Relaxed structures from a DFT study of interstitial H near the interface of amorphous Al2O3 on amorphous In3GaZn2O8

They can include metastable forms and reference structures, such as a clean host or a free molecule. Learned potentials proposed many of the starting structures, and made any amorphous part.

A periodic cell (Al52Ga10HIn30O158Zn20, charge -1), relaxed in r2SCAN:
271
Lattice="11 0 0 0 11 0 0 0 26.1985" pbc="T T T"
O 7.566 9.496 0.225
O 0.349 10.076 0.186
In 8.21 3.56 0.428
O 5.516 7.168 0.545
In 2.558 3.752 0.657
Zn 3.625 0.353 0.789
Zn 7.041 0.277 0.859
O 9.23 5.22 0.967
Ga 5.721 5.291 1.034
O 5.986 3.215 1.14
In 3.457 7.473 1.101
O 1.312 7.743 1.138
In 9.415 9.111 1.086
O 3.85 5.236 1.404
In 0.107 6.023 1.442
O 9.163 2.262 1.702
Zn 0.036 2.421 1.651
O 3.275 9.68 1.724
O 3.288 2.051 1.904
Zn 1.34 9.735 1.964
O 1.026 3.991 2.259
O 5.864 0.141 2.397
O 9.455 7.498 2.4
O 8.85 10.558 2.532
O 0.855 0.79 2.563
O 6.535 5.661 2.712
Zn 8.467 5.745 2.704
In 5.331 2.137 2.796
O 3.931 7.271 3.153
Zn 4.133 5.213 3.423
Ga 10.305 0.089 3.539
Ga 2.338 1.541 3.471
Zn 8.867 2.746 3.543
O 0.573 6.513 3.607
O 0.232 9.44 3.618
In 4.279 9.459 3.575
O 7.16 1.982 3.938
O 9.442 4.529 3.997
Ga 10.198 7.734 4.123
In 7.256 10.716 4.146
O 4.718 3.549 4.195
O 6.168 8.929 4.158
O 3.579 0.393 4.254
In 0.647 4.434 4.327
Zn 2.314 7.129 4.306
O 10.052 1.534 4.601
In 6.422 6.898 4.57
O 2.648 5.294 4.812
O 1.778 2.584 4.881
O 8.549 7.141 5.006
O 2.95 8.732 5.212
Zn 1.178 9.495 5.366
O 8.882 10.182 5.523
In 6.321 2.895 5.632
O 6.85 5.009 5.677
O 10.861 8.095 5.899
Zn 4.316 0.51 6.046
O 6.354 0.494 5.991
In 8.956 5.014 6.061
In 3.157 3.911 6.194
O 0.1 4.834 6.322
O 5.156 6.949 6.262
In 9.153 1.057 6.47
Zn 1.202 1.576 6.513
O 4.523 2.382 6.613
O 8.151 2.972 6.75
In 8.884 8.432 6.836
O 1.231 10.646 6.858
Zn 0.386 6.564 7.089
In 3.869 8.259 7.129
Zn 5.867 5.507 7.32
O 10.646 1.885 7.553
O 4.296 10.319 7.631
O 2.123 2.854 7.723
O 9.361 6.452 7.66
O 1.773 7.76 7.891
O 7.165 8.773 7.976
In 6.422 10.784 8.023
O 4.176 4.725 8.072
Ga 0.91 9.47 8.21
O 8.343 0.586 8.394
In 3.997 2.563 8.698
O 10.157 9.171 8.819
In 7.777 2.785 8.85
O 6.828 4.849 8.933
O 5.931 1.713 8.963
In 0.375 3.044 9.056
O 4.356 8.016 9.242
Zn 8.647 5.617 9.254
O 9.459 3.873 9.705
Zn 2.295 7.509 9.831
O 1.78 9.692 9.838
In 3.901 10.14 9.829
In 6.562 8.112 9.867
O 3.197 1.138 10.035
In 4.83 5.249 10.042
In 9.236 0.062 10.193
O 6.036 10.146 10.27
O 1.793 3.729 10.4
Ga 10.165 8.052 10.362
O 10.777 1.421 10.47
O 8.521 7.175 10.472
Zn 1.408 0.444 10.662
O 4.612 3.298 10.735
O 0.558 6.925 10.662
O 7.951 1.712 10.915
Zn 5.986 1.868 10.99
O 3.221 6.311 11.091
O 6.033 6.494 11.234
Ga 2.963 2.693 11.517
O 9.87 9.491 11.582
In 9.341 2.957 11.799
In 1.457 5.311 11.84
O 3.709 9.512 11.96
Zn 7.876 6.345 12.196
O 2.078 1.226 12.342
In 4.498 7.494 12.324
Zn 5.61 10.345 12.342
O 10.816 4.132 12.503
O 5.371 1.179 12.682
O 7.965 4.459 12.689
O 2.837 3.994 12.836
O 6.247 8.617 12.768
Ga 9.94 8.882 13.329
O 10.015 1.468 13.378
Ga 0.844 1.426 13.635
O 8.693 7.495 13.626
In 2.485 9.522 13.637
O 0.653 8.38 13.799
O 3.402 7.598 14.026
O 1.072 5.648 14.136
O 5.562 3.637 14.227
Al 7.274 4.1 14.242
Al 0.074 4.237 14.212
Ga 5.945 1.742 14.313
Zn 3.782 4.316 14.368
In 7.159 8.688 14.592
O 1.307 10.95 14.635
O 6.473 10.693 14.748
O 7.671 2.438 14.826
O 1.013 2.86 14.776
O 9.402 9.895 14.846
Al 0.814 7.097 15.009
In 9.216 1.054 15.273
O 9.721 4.493 15.319
O 7.257 5.558 15.337
O 4.057 5.769 15.827
Al 3.67 7.676 15.838
O 3.117 9.431 15.754
Al 8.94 6.009 15.891
O 10.251 7.245 15.912
O 5.657 7.684 15.926
O 5.283 1.546 16.117
O 3.047 3.523 16.318
O 1.976 6.949 16.303
Al 9.791 8.941 16.335
Al 1.844 10.523 16.304
Al 6.217 0.071 16.432
Al 5.752 5.864 16.353
Al 1.312 2.642 16.532
O 8.095 8.424 16.632
O 10.423 2.128 16.739
Al 2.455 5.237 16.683
H 7.47 2.658 16.817
O 7.924 0.35 16.915
O 2.087 1.134 16.944
Al 4.539 2.869 17.042
O 0.298 9.729 16.974
O 0.782 4.366 17.068
Al 10.016 3.833 17.165
O 5.695 4.225 17.235
O 5.53 9.812 17.417
O 8.831 5.173 17.514
Al 6.545 8.251 17.501
O 7.744 2.815 17.748
O 3.923 7.754 17.886
O 6.612 6.411 17.97
Al 7.218 4.566 18.119
O 2.605 10.248 18.273
Al 4.109 9.41 18.366
Al 7.897 1.169 18.457
O 2.658 5.326 18.455
O 4.168 2.076 18.558
Al 0.851 9.633 18.711
Al 2.511 1.133 18.785
O 1.429 2.63 18.831
O 10.059 3.492 19.038
Al 2.755 6.991 18.959
Al 1.236 4.421 19.102
O 6.415 0.585 19.186
O 1.336 7.99 19.156
O 6.845 8.556 19.259
O 10.169 9.111 19.315
O 9.305 0.92 19.441
O 0.069 5.726 19.424
O 0.779 0.271 19.529
Al 10.843 1.926 19.487
Al 7.221 6.842 19.712
O 7.487 4.722 19.864
Al 9.442 5.006 19.903
Al 10.676 7.425 19.89
Al 5.033 1.549 20.044
O 8.941 6.788 19.983
O 4.53 9.37 20.155
Al 6.352 9.989 20.329
Al 9.471 10.365 20.301
O 3.3 0.879 20.479
O 3.432 6.816 20.583
O 1.857 4.353 20.915
O 5.932 6.401 20.86
O 5.918 2.833 20.991
O 7.953 10.241 21.085
O 0.405 1.97 21.244
Al 6.13 4.64 21.321
Al 4.834 7.77 21.339
O 5.544 0.369 21.415
Al 0.944 0.257 21.457
O 2.005 9.829 21.503
Al 3.746 10.434 21.535
O 9.844 4.636 21.596
O 0.132 7.433 21.607
Al 2.95 5.533 21.68
O 10.402 10.466 21.754
O 6.182 8.789 21.967
Al 1.344 3.134 22.093
O 4.361 4.582 22.2
Al 6.513 1.671 22.34
Al 1.661 8.195 22.382
Al 0.094 5.782 22.518
O 3.611 8.396 22.565
O 8.167 2.318 22.697
Al 7.536 9.611 22.685
O 7.172 4.883 22.814
O 1.881 6.355 22.815
O 2.736 2.455 23.003
Al 8.816 4.145 22.967
O 0.619 4.094 23.338
O 3.945 10.944 23.319
O 1.013 0.464 23.409
Al 10.437 10.047 23.447
Al 4.131 3.413 23.515
O 8.967 8.939 23.475
O 6.987 0.107 23.561
O 5.567 2.397 23.689
O 9.758 5.915 23.717
O 0.722 8.839 23.847
Al 2.631 0.909 23.895
O 4.984 6.512 23.92
Al 6.504 5.799 24.206
Al 4.112 7.962 24.201
Al 8.586 1.601 24.288
Al 9.206 7.404 24.412
Al 5.385 10.84 24.371
O 9.832 0.369 24.574
O 9.334 3.395 24.594
O 7.507 7.147 24.82
O 5.358 9.131 24.813
Al 0.06 3.872 24.984
O 3.983 3.411 25.288
O 2.782 8.056 25.324
Al 0.523 0.629 25.394
O 6.53 4.634 25.537
O 2.333 0.651 25.568
O 7.455 1.816 25.647
Al 5.663 2.601 25.595
Al 0.989 8.418 25.617
O 5.166 0.8 25.835
O 10.235 7.785 25.774
Al 6.521 8.248 25.828
O 0.433 2.352 25.869
O 1.012 4.982 25.959

A periodic cell (Al52Ga10HIn30O158Zn20, charge +1), relaxed in HSE06:
271
Lattice="11 0 0 0 11 0 0 0 26.1985" pbc="T T T"
O 0.34 10.057 0.216
O 7.547 9.465 0.257
In 8.259 3.522 0.406
O 5.543 7.179 0.621
In 2.594 3.75 0.666
Zn 6.934 0.223 0.812
Zn 3.613 0.335 0.781
O 9.253 5.169 1.039
Ga 5.752 5.298 1.054
In 3.478 7.463 1.106
In 9.392 9.089 1.087
O 6.008 3.197 1.152
O 1.325 7.708 1.15
O 3.881 5.219 1.427
In 0.111 6.011 1.425
Zn 0.07 2.421 1.62
O 9.2 2.257 1.722
O 3.281 9.669 1.759
O 3.314 2.032 1.932
Zn 1.344 9.706 1.958
O 1.064 3.975 2.289
O 5.865 0.128 2.446
O 9.47 7.491 2.417
O 0.877 0.796 2.576
O 8.866 10.496 2.589
Zn 8.473 5.732 2.73
In 5.371 2.13 2.782
O 6.533 5.665 2.77
O 3.927 7.261 3.166
Zn 4.135 5.168 3.425
Ga 10.341 0.093 3.493
Ga 2.357 1.533 3.484
Zn 8.886 2.708 3.55
O 0.579 6.503 3.63
O 0.259 9.442 3.645
In 4.268 9.438 3.591
O 7.173 1.955 3.968
O 9.445 4.494 4.033
Ga 10.212 7.737 4.122
O 4.734 3.498 4.199
O 6.14 8.928 4.213
In 7.261 10.694 4.158
O 3.51 0.329 4.31
In 0.652 4.436 4.321
Zn 2.328 7.097 4.304
O 10.05 1.469 4.626
In 6.425 6.902 4.593
O 2.677 5.264 4.848
O 1.778 2.571 4.899
O 8.543 7.134 5.012
O 2.955 8.687 5.253
Zn 1.198 9.487 5.384
In 6.317 2.882 5.624
O 8.799 10.166 5.616
O 6.851 4.995 5.699
O 10.836 8.109 5.91
O 6.328 0.485 6.003
Zn 4.317 0.5 6.058
In 8.96 4.994 6.055
In 3.122 3.858 6.202
O 0.107 4.847 6.303
O 5.199 6.966 6.317
In 9.151 1.043 6.481
Zn 1.17 1.577 6.526
O 4.522 2.388 6.626
O 8.124 2.946 6.758
In 8.863 8.402 6.833
O 1.216 10.645 6.88
Zn 0.375 6.574 7.062
In 3.885 8.259 7.145
Zn 5.861 5.469 7.329
O 10.614 1.96 7.531
O 9.345 6.425 7.647
O 4.303 10.297 7.653
O 2.128 2.829 7.769
O 1.79 7.748 7.883
O 7.184 8.754 8.014
In 6.432 10.76 8.005
O 4.178 4.708 8.116
Ga 0.945 9.453 8.217
O 8.345 0.563 8.397
In 4.022 2.555 8.7
In 7.786 2.767 8.848
O 10.194 9.173 8.811
O 6.831 4.805 8.941
O 5.944 1.719 8.953
In 0.378 2.991 9.103
Zn 8.639 5.593 9.249
O 4.328 8.018 9.279
O 9.458 3.838 9.703
Zn 2.326 7.481 9.826
O 1.838 9.657 9.835
In 6.559 8.167 9.903
In 3.949 10.126 9.88
O 3.241 1.123 10.05
In 4.851 5.197 10.064
In 9.275 0.07 10.158
O 6.048 10.188 10.194
Ga 10.155 8.064 10.338
O 10.851 1.333 10.387
O 1.807 3.723 10.449
O 8.511 7.201 10.414
O 0.541 6.92 10.602
Zn 1.456 0.374 10.689
O 4.604 3.274 10.775
Zn 5.98 1.656 10.948
O 7.974 1.667 10.879
O 3.199 6.234 11.141
O 6.002 6.527 11.144
Ga 2.979 2.621 11.469
O 9.861 9.522 11.525
In 9.232 2.96 11.84
In 1.354 5.327 11.789
O 3.71 9.533 12.029
Zn 7.872 6.405 12.15
O 2.045 1.259 12.336
In 4.483 7.503 12.293
O 10.845 4.001 12.424
O 7.978 4.539 12.589
O 5.321 1.23 12.698
O 6.226 8.568 12.724
Zn 5.52 10.347 12.816
O 2.866 3.856 13.024
O 9.985 1.431 13.334
Ga 9.922 8.96 13.306
O 8.686 7.589 13.505
Ga 0.779 1.36 13.623
H 2.207 3.439 13.632
O 0.63 8.356 13.709
In 2.461 9.433 13.676
O 0.942 5.639 13.969
O 3.43 7.497 14.022
Al 10.936 4.225 14.149
Ga 5.902 2.058 14.207
O 5.713 3.91 14.165
Al 7.552 4.227 14.273
Zn 3.975 4.58 14.425
O 7.699 2.43 14.484
In 7.13 8.523 14.604
O 1.322 10.921 14.602
O 1.019 2.899 14.659
O 6.376 10.479 14.692
O 9.439 9.932 14.826
Al 0.768 7.064 14.92
O 9.438 4.522 14.997
In 9.104 1.073 15.23
O 7.282 5.705 15.355
O 3.075 9.381 15.721
O 10.226 7.245 15.83
O 5.254 1.595 15.929
Al 8.971 5.982 15.949
Al 3.652 7.64 15.878
O 4.081 5.789 15.953
O 5.642 7.698 15.965
O 1.931 6.867 16.195
Al 6.146 0.081 16.31
O 3.035 3.547 16.268
Al 9.795 8.951 16.3
Al 1.84 10.521 16.304
Al 5.803 5.882 16.432
Al 1.248 2.656 16.471
O 10.41 2.106 16.606
O 8.108 8.462 16.622
Al 2.371 5.196 16.718
O 7.829 0.409 16.811
O 2.064 1.16 16.878
Al 4.555 2.884 16.974
O 0.664 4.322 16.987
O 0.299 9.715 16.955
O 5.765 4.189 17.222
Al 9.806 3.587 17.401
O 5.503 9.858 17.404
O 8.907 5.161 17.514
Al 6.566 8.299 17.504
O 8.074 2.889 17.838
O 3.842 7.764 17.869
O 6.646 6.427 17.977
Al 7.294 4.458 18.121
O 2.597 10.275 18.205
Al 7.923 1.24 18.368
Al 4.092 9.415 18.357
O 4.213 2.054 18.464
O 2.539 5.317 18.464
Al 2.548 1.155 18.723
Al 0.837 9.636 18.695
O 1.438 2.598 18.815
Al 2.709 6.977 18.971
Al 1.117 4.386 19.133
O 6.471 0.634 19.175
O 10.223 3.513 19.186
O 1.333 8.018 19.177
O 6.825 8.569 19.256
O 10.162 9.116 19.298
O 9.349 0.904 19.365
O 0.043 5.773 19.456
O 0.805 0.232 19.57
Al 10.904 1.872 19.561
Al 7.216 6.834 19.706
O 7.51 4.768 19.872
Al 10.666 7.46 19.925
Al 5.078 1.577 19.983
Al 9.437 5.064 19.971
O 8.928 6.832 20.037
O 4.523 9.391 20.143
Al 6.371 10.024 20.302
Al 9.48 10.38 20.277
O 3.356 0.909 20.401
O 3.434 6.799 20.562
O 1.838 4.339 20.925
O 5.932 6.421 20.881
O 5.912 2.87 20.981
O 7.967 10.25 21.072
O 0.449 1.927 21.29
Al 6.131 4.668 21.34
Al 4.822 7.797 21.307
O 5.563 0.404 21.392
Al 0.953 0.212 21.486
Al 3.79 10.516 21.488
O 9.838 4.654 21.642
O 0.147 7.45 21.636
O 2.076 9.849 21.559
Al 2.941 5.527 21.67
O 10.407 10.434 21.751
O 6.158 8.83 21.959
Al 1.368 3.122 22.113
O 4.355 4.599 22.231
Al 6.505 1.711 22.318
Al 1.69 8.179 22.404
Al 0.101 5.779 22.539
O 3.614 8.288 22.591
O 8.162 2.319 22.707
Al 7.542 9.609 22.658
O 7.173 4.877 22.845
O 1.875 6.328 22.82
O 2.753 2.435 23.029
Al 8.818 4.129 22.997
O 3.972 10.938 23.297
O 1.011 0.435 23.442
O 0.628 4.071 23.351
Al 10.427 10.009 23.442
Al 4.137 3.416 23.533
O 8.955 8.917 23.472
O 7.014 0.105 23.568
O 5.576 2.4 23.701
O 9.786 5.905 23.763
Al 2.642 0.874 23.893
O 0.723 8.822 23.87
O 4.983 6.453 24.095
Al 6.527 5.775 24.249
Al 4.115 7.917 24.223
Al 8.543 1.528 24.271
Al 5.4 10.816 24.347
Al 9.216 7.396 24.419
O 9.822 0.331 24.571
O 9.34 3.371 24.617
O 7.524 7.131 24.846
O 5.358 9.112 24.816
Al 0.075 3.829 24.982
O 4.005 3.389 25.316
Al 0.525 0.592 25.366
O 2.791 8.051 25.359
O 2.342 0.603 25.564
Al 5.682 2.581 25.603
O 6.589 4.634 25.601
Al 0.99 8.408 25.631
O 7.455 1.796 25.658
O 5.184 0.762 25.839
O 10.232 7.779 25.799
Al 6.514 8.22 25.824
O 0.449 2.31 25.864
O 1.02 4.921 25.994

A periodic cell (Al52Ga10HIn30O158Zn20, net moment 1 μB), relaxed in HSE06:
271
Lattice="11 0 0 0 11 0 0 0 26.1985" pbc="T T T"
O 7.547 9.47 0.249
O 0.339 10.063 0.209
In 8.253 3.525 0.402
O 5.54 7.187 0.618
In 2.592 3.752 0.664
Zn 6.937 0.229 0.806
Zn 3.609 0.339 0.776
O 9.254 5.168 1.031
O 6.003 3.196 1.142
Ga 5.751 5.304 1.051
In 3.472 7.467 1.1
O 1.32 7.712 1.141
In 9.391 9.092 1.085
O 3.88 5.223 1.421
In 0.112 6.009 1.423
Zn 0.068 2.411 1.619
O 9.195 2.258 1.714
O 3.28 9.673 1.751
O 3.312 2.034 1.924
Zn 1.342 9.714 1.955
O 1.063 3.97 2.277
O 5.871 0.13 2.434
O 9.475 7.488 2.406
O 0.878 0.791 2.579
O 8.871 10.498 2.584
Zn 8.481 5.725 2.732
In 5.373 2.128 2.777
O 6.541 5.671 2.756
O 3.922 7.264 3.154
Zn 4.14 5.173 3.426
Ga 10.341 0.083 3.509
Ga 2.362 1.535 3.483
Zn 8.889 2.706 3.547
O 0.584 6.495 3.612
O 0.264 9.437 3.64
In 4.269 9.437 3.587
O 7.174 1.959 3.957
O 9.454 4.49 4.029
Ga 10.217 7.729 4.115
O 4.749 3.506 4.182
O 6.146 8.93 4.199
In 7.268 10.699 4.161
O 3.534 0.339 4.295
In 0.663 4.429 4.316
Zn 2.328 7.094 4.303
O 10.049 1.473 4.621
In 6.444 6.904 4.589
O 2.682 5.26 4.839
O 1.784 2.574 4.892
O 8.553 7.138 4.999
O 2.948 8.693 5.236
Zn 1.192 9.484 5.396
In 6.32 2.885 5.621
O 8.828 10.169 5.599
O 6.87 4.997 5.685
O 10.846 8.095 5.895
Zn 4.339 0.507 6.05
O 6.358 0.493 5.999
In 8.974 4.975 6.063
In 3.122 3.882 6.233
O 0.123 4.857 6.289
O 5.173 6.937 6.267
In 9.163 1.044 6.491
Zn 1.17 1.59 6.533
O 4.526 2.392 6.613
O 8.12 2.945 6.755
In 8.89 8.402 6.835
O 1.164 10.656 6.88
Zn 0.381 6.574 7.072
In 3.898 8.252 7.123
Zn 5.866 5.47 7.315
O 10.602 2.045 7.492
O 9.354 6.412 7.642
O 4.33 10.281 7.602
O 2.133 2.819 7.763
O 1.79 7.76 7.869
O 7.186 8.735 7.965
In 6.454 10.752 8.004
O 4.175 4.708 8.081
Ga 0.938 9.466 8.232
O 8.373 0.552 8.405
In 4.015 2.524 8.704
O 10.189 9.139 8.797
O 5.967 1.712 8.933
In 7.788 2.775 8.853
O 6.826 4.819 8.921
In 0.369 3.004 9.114
O 4.384 8.014 9.215
Zn 8.638 5.592 9.254
O 9.44 3.84 9.72
Zn 2.26 7.512 9.82
O 1.842 9.635 9.84
In 6.558 8.132 9.859
In 3.979 10.082 9.858
O 3.301 1.038 9.972
In 4.798 5.217 10.044
In 9.275 0.094 10.199
O 6.089 10.158 10.172
O 10.9 1.296 10.33
O 1.786 3.79 10.395
O 8.492 7.196 10.412
Ga 10.135 8.064 10.35
O 0.508 6.924 10.642
Zn 1.553 0.439 10.657
O 4.591 3.265 10.714
Zn 5.957 1.654 10.927
O 7.978 1.689 10.887
O 3.19 6.328 11.052
O 5.989 6.512 11.133
O 9.827 9.522 11.53
Ga 2.955 2.848 11.57
In 9.203 2.985 11.893
In 1.386 5.353 11.858
O 3.728 9.536 12.022
Zn 7.84 6.425 12.165
O 2.092 1.372 12.297
In 4.469 7.478 12.298
O 10.836 3.999 12.449
O 7.949 4.562 12.637
O 5.402 1.21 12.694
O 6.215 8.531 12.743
O 2.89 4.17 12.847
Zn 5.529 10.324 12.81
O 10.024 1.421 13.315
Ga 9.91 8.981 13.316
O 8.685 7.598 13.519
Ga 0.842 1.465 13.605
In 2.464 9.449 13.666
O 0.615 8.405 13.755
O 0.856 5.697 14.006
O 3.401 7.532 14.017
H 3.513 1.871 14.179
Ga 5.9 2.042 14.231
Al 10.951 4.232 14.174
O 5.682 3.887 14.268
Al 7.518 4.218 14.312
Zn 3.842 4.45 14.4
O 7.711 2.421 14.477
In 7.116 8.51 14.615
O 1.365 10.977 14.563
O 6.356 10.459 14.704
O 0.944 2.901 14.752
O 9.422 9.95 14.837
Al 0.736 7.106 14.961
O 9.447 4.495 15.072
In 9.149 1.094 15.223
O 7.279 5.7 15.385
O 3.056 9.384 15.735
O 4.046 5.773 15.922
O 10.197 7.269 15.876
Al 3.631 7.634 15.863
O 5.289 1.583 15.977
Al 8.969 5.978 15.976
O 5.615 7.682 15.965
O 1.914 6.882 16.221
Al 6.17 0.066 16.323
O 3.018 3.536 16.308
Al 9.76 8.978 16.317
Al 1.823 10.539 16.271
Al 5.761 5.861 16.415
Al 1.226 2.656 16.516
O 8.073 8.483 16.634
O 10.39 2.081 16.693
Al 2.38 5.203 16.715
O 7.851 0.409 16.81
O 2.054 1.155 16.893
O 0.286 9.737 16.942
Al 4.55 2.879 16.981
O 0.653 4.33 17.05
O 5.735 4.197 17.249
Al 9.781 3.601 17.396
O 5.499 9.853 17.413
Al 6.532 8.282 17.506
O 8.895 5.184 17.559
O 8.045 2.91 17.837
O 3.84 7.765 17.875
O 6.619 6.423 17.981
Al 7.267 4.48 18.128
O 2.587 10.279 18.228
Al 4.079 9.418 18.349
Al 7.919 1.255 18.356
O 4.2 2.052 18.475
O 2.539 5.325 18.466
Al 2.54 1.154 18.725
Al 0.83 9.646 18.679
O 1.427 2.596 18.817
Al 2.694 6.985 18.963
Al 1.093 4.396 19.09
O 6.466 0.642 19.171
O 10.203 3.522 19.19
O 1.317 8.028 19.173
O 6.805 8.565 19.26
O 10.146 9.124 19.281
O 9.328 0.919 19.376
Al 10.886 1.881 19.548
O 0.033 5.785 19.458
O 0.78 0.232 19.57
Al 7.2 6.836 19.707
O 7.488 4.779 19.883
Al 10.652 7.471 19.917
Al 5.069 1.581 19.982
Al 9.426 5.073 19.954
O 8.913 6.842 20.039
O 4.514 9.4 20.143
Al 6.363 10.031 20.289
Al 9.473 10.388 20.268
O 3.339 0.918 20.415
O 3.417 6.814 20.559
O 1.823 4.346 20.914
O 5.917 6.429 20.888
O 5.899 2.876 20.981
O 7.959 10.245 21.063
O 0.435 1.93 21.285
Al 6.122 4.675 21.334
Al 4.81 7.808 21.299
O 5.558 0.409 21.388
Al 0.942 0.217 21.472
Al 3.779 10.519 21.483
O 9.823 4.666 21.634
O 0.134 7.461 21.631
O 2.065 9.853 21.559
Al 2.927 5.531 21.655
O 10.397 10.437 21.745
O 6.145 8.836 21.965
Al 1.357 3.129 22.098
O 4.342 4.607 22.226
Al 6.497 1.718 22.311
Al 1.681 8.182 22.396
Al 0.089 5.784 22.523
O 3.604 8.293 22.59
Al 7.534 9.613 22.65
O 8.154 2.324 22.701
O 7.163 4.88 22.844
O 1.863 6.332 22.811
O 2.741 2.442 23.024
Al 8.81 4.136 22.989
O 0.615 4.073 23.341
O 3.964 10.943 23.292
O 1.001 0.437 23.44
Al 10.422 10.014 23.435
Al 4.127 3.421 23.526
O 8.948 8.923 23.466
O 7.009 0.11 23.562
O 5.568 2.405 23.696
O 9.78 5.911 23.757
Al 2.633 0.879 23.884
O 0.716 8.825 23.865
O 4.975 6.456 24.102
Al 6.52 5.781 24.246
Al 4.109 7.922 24.218
Al 8.536 1.531 24.262
Al 5.394 10.819 24.339
Al 9.21 7.403 24.411
O 9.814 0.334 24.566
O 9.332 3.376 24.61
O 7.519 7.138 24.839
O 5.352 9.117 24.813
Al 0.069 3.832 24.974
O 3.999 3.393 25.31
Al 0.519 0.596 25.357
O 2.786 8.057 25.353
O 2.337 0.612 25.557
O 7.449 1.799 25.65
Al 5.674 2.583 25.597
O 6.587 4.643 25.598
Al 0.985 8.413 25.625
O 5.179 0.765 25.83
O 10.225 7.787 25.791
Al 6.51 8.226 25.819
O 0.438 2.312 25.858
O 1.018 4.923 25.985
